Relaxed structures from a DFT study of the asymmetric 48.9° grain boundary (1 -4 0)/(-10 -2 7) (Σ51) in CsCl-type ScAl

They can include metastable forms and reference structures, such as a clean host or a free molecule. Learned potentials proposed many of the starting structures, and made any amorphous part.

A form of the boundary (110 Al and 110 Sc atoms), relaxed in r2SCAN:
220
Lattice="10.111 0 -0.0016 0 13.8963 0.0147 2.7826 4.216 30.8584" pbc="T T T"
Sc 5.056 0 0
Sc 1.78 13.867 0.101
Al 9.995 8.568 0.546
Sc 5.111 3.265 0.636
Al 6.801 8.626 0.556
Sc 8.417 3.297 0.712
Al 3.414 8.609 0.683
Sc 1.679 3.311 0.934
Al 6.879 11.841 1.215
Al 9.97 11.904 1.194
Sc 8.356 6.352 1.446
Al 3.38 11.856 1.402
Sc 5.055 6.408 1.539
Sc 1.675 6.446 1.653
Al 10.034 1.279 1.967
Al 6.679 1.367 2.082
Al 3.559 1.342 2.185
Sc 1.582 9.86 2.521
Sc 5.161 9.903 2.609
Sc 8.446 9.86 2.645
Al 3.639 4.23 2.844
Al 6.682 4.378 2.893
Al 9.935 4.489 3.025
Sc 1.572 13.142 3.307
Sc 5.212 13.082 3.268
Sc 8.42 13.224 3.326
Al 6.817 7.591 3.533
Al 3.45 7.766 3.516
Al 9.861 7.447 3.607
Sc 1.704 2.366 4.177
Sc 8.394 2.378 4.176
Sc 5.261 2.485 4.613
Sc 1.887 5.587 4.623
Al 3.348 11.213 4.647
Al 10.007 11.185 4.708
Al 6.872 11.22 4.778
Sc 5.026 5.749 4.987
Sc 8.1 5.523 5.278
Sc 1.518 8.916 5.326
Al 3.519 14.051 5.297
Sc 5.109 9.001 5.526
Al 6.823 13.925 5.646
Sc 8.345 8.79 5.733
Al 9.767 14.28 5.757
Sc 10.347 3.815 6.584
Al 3.307 3.876 6.634
Al 10.355 6.781 6.606
Sc 1.657 12.437 6.812
Al 1.867 1.477 6.964
Al 7.911 2.124 7.037
Sc 5.068 12.037 7.138
Sc 3.133 6.972 7.244
Sc 8.567 11.675 7.177
Al 2.973 10.005 7.34
Al 6.105 7.014 7.417
Sc 4.692 1.364 7.675
Sc 6.104 4.174 7.787
Al 5.111 9.27 8.402
Al 7.049 13.771 8.356
Sc 10.659 8.939 8.508
Al 7.767 9.145 8.507
Sc 8.502 6.194 8.625
Sc 9.849 14.495 8.704
Al 9.142 3.428 9.043
Al 1.212 6.002 9.218
Sc 1.97 3.106 9.325
Al 10.505 11.695 9.295
Al 2.486 14.011 9.348
Al 6.358 11.148 9.767
Sc 3.345 11.286 9.844
Sc 4.149 5.56 9.888
Al 3.196 8.364 9.87
Al 4.719 2.777 10.189
Sc 5.135 13.671 10.425
Sc 7.358 1.907 10.559
Sc 6.308 7.832 10.555
Al 6.945 4.821 10.67
Al 8.241 13.03 10.651
Al 9.322 7.528 11.024
Sc 8.72 10.267 11.071
Al 10.221 1.833 11.316
Sc 9.838 4.709 11.448
Al 1.385 9.877 11.469
Sc 10.97 12.865 11.742
Al 2.586 4.206 11.988
Sc 1.895 7.025 11.978
Sc 2.979 15.241 12.102
Sc 4.217 9.531 12.377
Al 3.643 12.41 12.522
Al 4.713 6.609 12.606
Sc 6.455 11.922 12.74
Sc 5.326 3.789 12.829
Al 5.852 14.816 12.92
Al 7.02 9.11 13.09
Al 8.087 3.257 13.187
Sc 7.595 6.238 13.202
Sc 8.71 14.356 13.442
Al 9.16 11.49 13.674
Sc 9.827 8.633 13.757
Sc 10.919 2.9 13.973
Al 10.407 5.806 14.07
Sc 1.873 11.021 14.248
Al 1.495 13.964 14.31
Al 2.563 8.239 14.494
Sc 3.077 5.372 14.642
Al 3.588 2.532 14.783
Al 4.739 10.806 14.955
Sc 4.271 13.656 15.037
Sc 5.362 7.898 15.134
Sc 6.444 2.124 15.427
Al 5.871 5.068 15.404
Al 7.018 13.077 15.45
Sc 7.527 10.247 15.72
Sc 8.618 4.489 15.817
Al 8.15 7.339 15.899
Al 9.301 15.613 16.071
Sc 9.812 12.773 16.212
Al 10.326 9.906 16.36
Al 11.394 4.181 16.545
Sc 11.016 7.124 16.606
Al 2.481 12.339 16.785
Sc 1.97 15.245 16.881
Sc 3.062 9.512 17.098
Al 3.729 6.655 17.18
Sc 4.179 3.789 17.413
Sc 5.293 11.907 17.653
Al 4.802 14.888 17.667
Al 5.869 9.035 17.764
Al 7.036 3.329 17.934
Sc 7.563 14.356 18.025
Sc 6.434 6.223 18.114
Al 8.176 11.536 18.248
Al 9.245 5.735 18.333
Sc 8.672 8.614 18.477
Sc 9.909 2.904 18.753
Sc 10.994 11.12 18.876
Al 10.302 13.938 18.866
Sc 1.919 5.28 19.113
Al 11.504 8.267 19.385
Sc 3.05 13.436 19.406
Al 2.668 16.312 19.538
Sc 4.169 7.878 19.784
Al 3.567 10.617 19.83
Al 4.647 5.115 20.204
Al 5.944 13.324 20.185
Sc 6.58 10.313 20.299
Sc 5.531 16.238 20.295
Sc 7.754 4.474 20.43
Al 8.169 15.368 20.665
Sc 9.544 6.859 21.01
Al 9.692 9.781 20.984
Sc 8.74 12.585 20.967
Al 6.53 6.997 21.087
Al 10.403 4.134 21.506
Sc 10.919 15.039 21.529
Al 2.383 6.45 21.559
Al 11.677 12.143 21.636
Al 3.747 14.717 21.811
Sc 3.039 3.65 22.151
Sc 4.387 11.951 22.23
Al 5.122 9 22.347
Sc 2.23 9.206 22.346
Al 5.84 4.374 22.498
Al 7.778 8.874 22.453
Sc 6.785 13.971 23.067
Sc 8.196 16.781 23.179
Al 6.783 11.131 23.437
Al 9.915 8.14 23.514
Sc 9.755 11.173 23.611
Sc 7.821 6.108 23.716
Sc 4.321 6.47 23.677
Al 4.978 16.021 23.818
Al 11.022 16.668 23.89
Sc 11.232 5.708 24.043
Al 2.533 11.364 24.249
Al 9.582 14.269 24.221
Sc 2.541 14.33 24.27
Al 3.121 3.865 25.098
Sc 4.544 9.355 25.121
Al 6.065 4.22 25.209
Sc 7.78 9.144 25.328
Sc 11.371 9.229 25.529
Al 9.369 4.094 25.558
Sc 4.789 12.622 25.576
Sc 7.863 12.396 25.867
Al 6.016 6.925 26.077
Al 2.882 6.96 26.146
Al 9.541 6.932 26.207
Sc 11.002 12.558 26.232
Sc 7.627 15.66 26.242
Sc 4.495 15.767 26.678
Sc 11.185 15.779 26.678
Al 3.028 10.698 27.247
Al 9.439 10.379 27.338
Al 6.072 10.554 27.321
Sc 4.469 4.921 27.528
Sc 11.317 5.003 27.547
Sc 7.677 5.063 27.587
Al 2.953 13.656 27.829
Al 6.207 13.767 27.961
Al 9.25 13.915 28.011
Sc 7.727 8.242 28.245
Sc 4.443 8.285 28.209
Sc 11.306 8.285 28.333
Al 9.329 16.803 28.669
Al 6.21 16.778 28.773
Al 2.855 16.866 28.887
Sc 11.214 11.699 29.201
Sc 7.834 11.737 29.316
Sc 4.533 11.793 29.408
Al 9.509 6.289 29.453
Al 6.01 6.303 29.639
Al 2.919 6.241 29.66
Sc 11.21 14.834 29.921
Sc 4.472 14.848 30.142
Al 9.475 9.536 30.171
Sc 7.778 14.88 30.219
Al 6.088 9.519 30.298
Al 2.894 9.577 30.308
Sc 11.108 4.278 30.753

A form of the boundary (117 Al and 117 Sc atoms), relaxed in r2SCAN:
234
Lattice="10.111 0 0.003 0 13.8963 0.0145 3.0293 1.4299 32.7129" pbc="T T T"
Sc 8.345 7.034 0.123
Al 3.323 1.762 0.583
Al 6.808 1.683 0.653
Al 10.095 1.826 0.666
Sc 1.687 10.312 0.933
Sc 4.99 10.331 0.896
Sc 8.47 10.269 0.853
Al 3.357 4.82 1.215
Al 6.771 4.815 1.183
Al 10.095 4.868 1.179
Sc 1.622 13.465 1.433
Sc 8.545 13.367 1.536
Sc 4.991 13.434 1.605
Al 0.19 8.067 1.85
Al 3.299 8.086 1.982
Al 6.61 8.228 2.013
Sc 5.061 2.926 2.629
Sc 1.641 2.973 2.841
Sc 8.436 2.979 2.759
Al 6.85 11.547 3.037
Al 3.106 11.738 3.138
Sc 5.103 6.123 3.246
Al 10.209 11.655 3.194
Sc 8.451 6.139 3.277
Sc 1.598 6.088 3.405
Al 6.865 0.598 3.525
Al 3.141 0.586 3.712
Al 10.255 0.561 3.735
Sc 8.566 9.234 3.683
Sc 1.681 9.332 4.017
Sc 4.83 9.509 3.987
Al 3.503 4.28 4.844
Al 6.751 4.401 4.943
Al 9.893 4.338 5.114
Sc 5.095 12.616 5.157
Al 3.431 7.357 5.307
Al 6.829 7.468 5.323
Sc 5.194 1.932 5.391
Sc 8.435 12.789 5.415
Sc 8.415 2.003 5.629
Al 9.93 7.493 5.598
Al 6.947 10.397 5.583
Al 9.826 10.344 5.848
Sc 1.695 12.513 5.842
Sc 1.572 1.975 6.019
Sc 1.773 5.571 6.859
Sc 1.992 9.251 7.005
Sc 5.015 8.98 7.085
Sc 5.114 5.831 7.159
Al 3.843 0.388 7.264
Al 3.749 3.319 7.302
Sc 8.295 5.727 7.434
Al 6.536 3.341 7.499
Al 3.94 11.597 7.602
Al 9.775 14.104 7.699
Sc 6.81 0.494 7.823
Sc 7.972 8.8 7.781
Al 6.708 11.51 7.883
Sc 9.239 2.959 8.378
Al 10.402 7.637 8.494
Sc 9.928 11.241 8.525
Al 1.84 2.542 8.956
Sc 2.057 13.371 9.182
Sc 3.052 7.504 9.334
Al 10.886 5.138 9.394
Al 3.52 4.739 9.477
Al 2.532 10.481 9.475
Al 6.051 7.354 9.571
Sc 4.539 1.982 9.68
Al 4.962 13.034 9.733
Sc 5.286 10.089 9.928
Sc 6.536 4.532 10.132
Sc 7.813 12.727 10.341
Al 7.32 1.735 10.445
Al 8.112 9.807 10.548
Sc 8.739 6.796 10.666
Sc 10.069 1.088 10.878
Al 9.227 3.903 11.095
Sc 10.843 9.232 11.152
Al 10.547 12.128 11.247
Sc 2.017 3.638 11.625
Al 1.476 6.498 11.593
Al 2.745 0.809 11.705
Al 3.536 8.928 11.942
Sc 3.286 11.854 11.911
Sc 4.368 6.113 12.006
Al 4.894 3.259 12.281
Al 6.117 11.377 12.383
Sc 5.529 14.252 12.417
Sc 6.473 8.45 12.526
Al 7.116 5.614 12.829
Al 8.393 13.836 12.979
Sc 7.639 2.768 13.121
Sc 8.825 10.931 13.208
Al 9.291 8.039 13.318
Al 10.48 2.335 13.577
Sc 9.905 5.204 13.617
Al 1.515 10.518 13.773
Sc 11.148 13.419 13.768
Sc 2.014 7.696 14.1
Al 2.679 4.884 14.154
Sc 3.201 2.009 14.323
Sc 4.345 10.159 14.472
Al 3.832 13.051 14.5
Al 4.845 7.277 14.674
Sc 5.442 4.429 14.933
Sc 6.632 12.593 15.024
Al 5.974 1.532 15.108
Al 7.114 9.694 15.163
Sc 7.665 6.864 15.431
Sc 8.841 1.14 15.624
Al 8.239 3.994 15.688
Al 9.403 12.194 15.763
Sc 9.941 9.32 15.909
Al 10.462 6.44 16.145
Sc 11.084 3.605 16.246
Al 1.52 0.732 16.355
Sc 2.066 11.755 16.464
Al 2.688 8.92 16.565
Sc 3.209 6.04 16.801
Al 3.747 3.167 16.948
Al 4.911 11.367 17.022
Sc 4.309 14.22 17.087
Sc 5.485 8.496 17.279
Al 6.036 5.666 17.547
Al 7.176 13.828 17.603
Sc 6.518 2.767 17.687
Sc 7.708 10.931 17.778
Al 8.305 8.084 18.037
Al 9.318 2.31 18.21
Sc 8.806 5.201 18.238
Sc 9.949 13.351 18.387
Sc 11.136 7.664 18.61
Al 10.471 10.476 18.557
Sc 2.002 1.942 18.943
Al 11.635 4.843 18.938
Sc 3.245 10.157 19.093
Al 2.671 13.025 19.134
Al 3.86 7.321 19.393
Sc 4.326 4.429 19.503
Sc 5.511 12.592 19.59
Al 4.757 1.524 19.731
Al 6.034 9.746 19.882
Sc 6.678 6.91 20.185
Sc 7.621 1.109 20.294
Al 7.033 3.983 20.327
Al 8.256 12.101 20.43
Sc 8.782 9.247 20.705
Sc 9.864 3.506 20.799
Al 9.614 6.432 20.768
Al 10.405 14.551 21.006
Al 11.674 8.862 21.118
Sc 11.133 11.723 21.085
Al 2.603 3.233 21.463
Sc 2.307 6.128 21.559
Al 3.924 11.457 21.616
Sc 3.081 14.273 21.833
Sc 4.411 8.564 22.045
Al 5.038 5.553 22.162
Al 5.83 13.626 22.266
Sc 5.337 2.633 22.37
Sc 6.614 10.828 22.578
Sc 7.864 5.272 22.783
Al 8.188 2.326 22.978
Sc 8.611 13.378 23.031
Al 7.099 8.007 23.14
Al 10.618 4.879 23.235
Al 9.63 10.621 23.233
Al 2.264 10.222 23.316
Sc 10.098 7.856 23.376
Sc 11.094 1.989 23.528
Al 11.31 12.819 23.754
Sc 3.223 4.119 24.186
Al 2.748 7.723 24.216
Sc 3.911 12.401 24.332
Al 6.442 3.85 24.827
Sc 5.178 6.56 24.929
Sc 6.34 14.866 24.888
Al 3.375 1.257 25.011
Al 9.21 3.763 25.108
Al 6.614 12.019 25.211
Sc 4.855 9.633 25.277
Al 9.401 12.042 25.409
Al 9.307 14.972 25.447
Sc 8.135 6.38 25.625
Sc 8.036 9.529 25.552
Sc 11.158 6.109 25.706
Sc 11.377 9.79 25.851
Sc 11.578 13.386 26.692
Sc 11.456 2.848 26.869
Al 3.324 5.016 26.862
Al 6.203 4.963 27.127
Al 3.22 7.868 27.113
Sc 4.735 13.357 27.082
Sc 4.715 2.571 27.296
Sc 7.956 13.429 27.319
Al 6.321 7.892 27.388
Al 9.719 8.003 27.404
Sc 8.055 2.745 27.554
Al 3.257 11.022 27.596
Al 6.399 10.959 27.768
Al 9.647 11.081 27.866
Sc 8.32 5.851 28.723
Sc 11.47 6.028 28.694
Sc 4.584 6.126 29.028
Al 2.895 14.799 28.975
Al 10.009 14.774 28.999
Al 6.285 14.762 29.186
Sc 11.552 9.273 29.305
Sc 4.7 9.221 29.434
Al 2.941 3.705 29.516
Sc 8.047 9.237 29.464
Al 10.044 3.623 29.572
Al 6.3 3.814 29.674
Sc 11.51 12.387 29.869
Sc 4.714 12.381 29.951
Sc 8.089 12.435 30.081
Al 6.54 7.133 30.698
Al 9.851 7.275 30.729
Al 12.96 7.293 30.86
Sc 8.159 1.926 31.106
Sc 4.605 1.993 31.174
Sc 11.528 1.896 31.278
Al 3.055 10.492 31.532
Al 6.379 10.546 31.528
Al 9.793 10.541 31.496
Sc 8.16 5.029 31.814
Sc 11.463 5.048 31.777
Sc 4.68 5.091 31.858
Al 3.055 13.534 32.045
Al 9.827 13.598 32.128
Al 6.342 13.677 32.058
Sc 4.805 8.326 32.588
Sc 8.085 8.378 32.713
